Relaxed surfaces of GaBi (F-43m)

Miller indices refer to the conventional cell with roughly a = 6.3 Å. A slab's termination, or an adsorbate's site, needn't be the most stable one. Unless it was free, the lattice is the bulk crystal's, which may come from another functional.

A (511) slab (26 Bi and 26 Ga atoms), relaxed in r2SCAN+rVV10 with the first 20 atoms held:
52
Lattice="8.9347 0 0 -2.2337 11.6065 0 0 0 29.3542" pbc="T T F"
Bi 0 6.018 12.093
Bi 4.467 6.018 12.093
Ga 2.234 1.29 12.397
Ga 6.701 1.29 12.397
Bi 0 10.317 13.309
Bi 4.467 10.317 13.309
Ga 2.234 5.588 13.613
Ga 6.701 5.588 13.613
Bi 2.234 3.009 14.525
Bi 6.701 3.009 14.525
Ga 2.234 9.887 14.829
Ga 6.701 9.887 14.829
Bi 2.234 7.308 15.741
Bi 6.701 7.308 15.741
Ga 0 2.579 16.045
Ga 4.467 2.579 16.045
Bi 0 0 16.957
Bi 4.467 0 16.957
Ga 0 6.878 17.261
Ga 4.467 6.878 17.261
Bi 2.227 1.062 7.241
Bi 6.704 1.057 7.241
Bi 2.23 4.058 7.967
Bi 6.701 4.053 7.968
Ga -0.001 0.192 8.622
Ga 4.465 0.196 8.608
Bi 2.233 9.078 9.476
Bi 6.698 9.072 9.474
Ga 0 4.091 9.78
Ga 4.465 4.079 9.776
Ga 2.238 6.173 9.904
Ga 6.693 6.166 9.905
Bi 0 1.624 10.956
Bi 4.467 1.611 10.951
Ga -0.002 8.716 11.082
Ga 4.466 8.713 11.084
Bi -0.005 4.269 18.188
Bi 4.464 4.292 18.318
Ga 4.468 11.253 18.531
Ga -0.002 11.462 18.49
Bi -0.012 8.82 19.134
Bi 4.463 8.617 19.36
Ga 2.152 4.198 19.902
Ga 6.774 4.165 19.906
Bi 6.707 1.183 20.842
Ga 2.115 8.472 20.809
Ga 6.805 8.458 20.82
Bi 2.211 1.257 20.86
Ga 2.199 11.107 21.17
Ga 6.719 11.082 21.18
Bi 1.537 5.993 22.007
Bi 7.398 5.976 22.005
